Relaxed structures from a DFT study of these cases:
- the reaction Sr* + F* + H2(g) → SrH* + HF(g) at a top Sr atom (originally bonded to 7 F) on SrF2(111)
- the reaction SrH* + F* → Sr vacancy + SrHF(g) at a top Sr atom (originally bonded to 7 F) on SrF2(111)
- the reaction Sr* + 2 F* → Sr vacancy + SrF2(g) at a top Sr atom (originally bonded to 7 F) on SrF2(111)
- the reaction Sr* + 2 F* + H2(g) → Sr vacancy + SrHF(g) + HF(g) at a top Sr atom (originally bonded to 7 F) on SrF2(111)
- the etch reaction SrF2(s) + H2(g) → SrHF(g) + HF(g) of bulk SrF2 (Fm-3m)
- the reaction Sr* + F* + SiH4(g) → SrH* + SiH3F(g) at a top Sr atom (originally bonded to 7 F) on SrF2(111)
- the reaction Sr* + 2 F* + SiH4(g) → Sr vacancy + SrHF(g) + SiH3F(g) at a top Sr atom (originally bonded to 7 F) on SrF2(111)
- a top Sr atom (originally bonded to 7 F) carrying 1 H (the surface has 1 F fewer) on SrF2(111)

They can include metastable forms and reference structures, such as a clean host or a free molecule. Learned potentials proposed many of the starting structures, and made any amorphous part.

A slab (53 F, 1 H and 27 Sr atoms), relaxed in r2SCAN+rVV10 with the first 18 atoms held:
81
Lattice="12.2258 0 0 6.1129 10.5879 0 0 0 27.5" pbc="T T F"
F 2.039 3.528 6.001
F 6.114 3.528 6.001
F 10.19 3.528 6
F 4.077 7.057 6.001
F 8.152 7.057 6.001
F 12.227 7.057 6.001
F 6.114 10.587 6.001
F 10.19 10.587 6
F 14.265 10.586 6.001
Sr 4.076 2.352 6.808
Sr 8.152 2.352 6.808
Sr 12.227 2.352 6.808
Sr 6.114 5.881 6.809
Sr 10.189 5.881 6.808
Sr 14.265 5.881 6.808
Sr 8.152 9.41 6.808
Sr 12.227 9.41 6.808
Sr 16.302 9.41 6.809
F 2.041 1.176 7.652
F 6.114 1.174 7.653
F 10.189 1.176 7.65
F 4.075 4.704 7.653
F 8.154 4.705 7.655
F 12.227 4.706 7.655
F 6.117 8.233 7.651
F 10.189 8.236 7.652
F 14.264 8.232 7.65
F 4.077 2.351 9.289
F 8.151 2.351 9.284
F 12.229 2.353 9.286
F 6.115 5.879 9.288
F 10.19 5.879 9.284
F 14.264 5.881 9.284
F 8.154 9.411 9.285
F 12.228 9.41 9.284
F 16.304 9.411 9.285
Sr 2.042 1.177 10.13
Sr 6.117 1.176 10.13
Sr 10.193 1.173 10.126
Sr 4.076 4.705 10.133
Sr 8.155 4.705 10.133
Sr 12.224 4.706 10.132
Sr 6.115 8.234 10.127
Sr 10.189 8.231 10.133
Sr 14.265 8.234 10.124
F 0.004 0 10.969
F 8.15 0 10.971
F 6.121 3.531 10.979
F 10.19 3.521 10.977
F 14.261 3.532 10.979
F 4.076 7.054 10.97
F 8.149 7.06 10.976
F 12.231 7.059 10.974
F 10.189 10.58 10.98
F 2.042 1.178 12.607
F 6.111 1.177 12.607
F 10.191 1.164 12.603
F 4.076 4.7 12.606
F 8.171 4.717 12.617
F 12.21 4.715 12.618
F 6.107 8.239 12.602
F 10.192 8.211 12.617
F 14.273 8.239 12.601
Sr 4.076 7.06 13.449
Sr 6.114 10.587 13.448
Sr 14.265 10.587 13.447
Sr 2.037 3.53 13.453
Sr 6.115 3.531 13.453
Sr 10.19 3.5 13.451
Sr 8.128 7.07 13.453
Sr 12.25 7.073 13.45
Sr 10.189 10.586 13.453
F 8.148 2.344 14.246
F 12.23 2.344 14.249
F 6.105 5.884 14.247
F 14.275 5.884 14.249
F 8.145 9.419 14.245
F 12.233 9.417 14.248
F 4.077 2.353 14.258
F 16.303 9.41 14.256
H 10.187 5.881 14.396

A slab (53 F, 1 H and 27 Sr atoms), relaxed in r2SCAN+rVV10 with the first 18 atoms held:
81
Lattice="12.2258 0 0 6.1129 10.5879 0 0 0 27.5" pbc="T T F"
F 2.039 3.528 6.001
F 6.114 3.528 6.001
F 10.19 3.528 6
F 4.077 7.057 6.001
F 8.152 7.057 6.001
F 12.227 7.057 6.001
F 6.114 10.587 6.001
F 10.19 10.587 6
F 14.265 10.586 6.001
Sr 4.076 2.352 6.808
Sr 8.152 2.352 6.808
Sr 12.227 2.352 6.808
Sr 6.114 5.881 6.809
Sr 10.189 5.881 6.808
Sr 14.265 5.881 6.808
Sr 8.152 9.41 6.808
Sr 12.227 9.41 6.808
Sr 16.302 9.41 6.809
F 10.188 1.177 7.649
F 2.043 1.176 7.653
F 6.112 1.174 7.652
F 4.078 4.704 7.652
F 8.152 4.706 7.653
F 12.227 4.706 7.653
F 6.113 8.232 7.653
F 10.19 8.235 7.651
F 14.265 8.232 7.653
F 4.078 2.352 9.284
F 8.151 2.351 9.282
F 12.228 2.353 9.286
F 6.113 5.88 9.285
F 10.19 5.88 9.285
F 14.265 5.881 9.286
F 8.151 9.411 9.289
F 12.23 9.411 9.285
F 16.303 9.409 9.284
Sr 2.041 1.177 10.132
Sr 6.117 1.175 10.131
Sr 10.192 1.176 10.126
Sr 4.076 4.706 10.13
Sr 8.151 4.703 10.131
Sr 12.227 4.705 10.13
Sr 6.114 8.234 10.132
Sr 10.189 8.234 10.13
Sr 14.264 8.234 10.13
F 4.077 -0.001 10.978
F 8.152 0 10.979
F 12.225 0.001 10.98
F 2.042 3.53 10.975
F 6.115 3.528 10.976
F 10.19 3.527 10.98
F 4.076 7.054 10.977
F 8.152 7.058 10.976
F 12.226 7.057 10.975
F 2.043 1.179 12.611
F 6.111 1.176 12.611
H 10.19 1.174 12.608
F 4.077 4.703 12.608
F 8.152 4.709 12.608
F 12.23 4.708 12.61
F 6.118 8.232 12.61
F 10.193 8.234 12.606
F 14.262 8.233 12.61
Sr 2.04 3.529 13.449
Sr 6.116 3.531 13.449
Sr 10.19 3.538 13.454
Sr 4.077 7.058 13.452
Sr 8.154 7.06 13.454
Sr 12.226 7.059 13.451
Sr 6.123 10.584 13.458
Sr 10.19 10.587 13.454
Sr 14.258 10.583 13.455
F 12.224 2.35 14.255
F 4.077 2.354 14.262
F 8.157 2.352 14.251
F 6.113 5.88 14.257
F 10.191 5.888 14.263
F 14.267 5.88 14.259
F 8.161 9.408 14.261
F 12.222 9.409 14.264
F 16.304 9.415 14.253

A molecule (1 F, 1 H and 1 Sr atoms), relaxed in r2SCAN+rVV10:
3
pbc="F F F"
Sr 0.345 -0.442 0.352
H -1.01 -1.122 -1.205
F 0.664 1.564 0.852
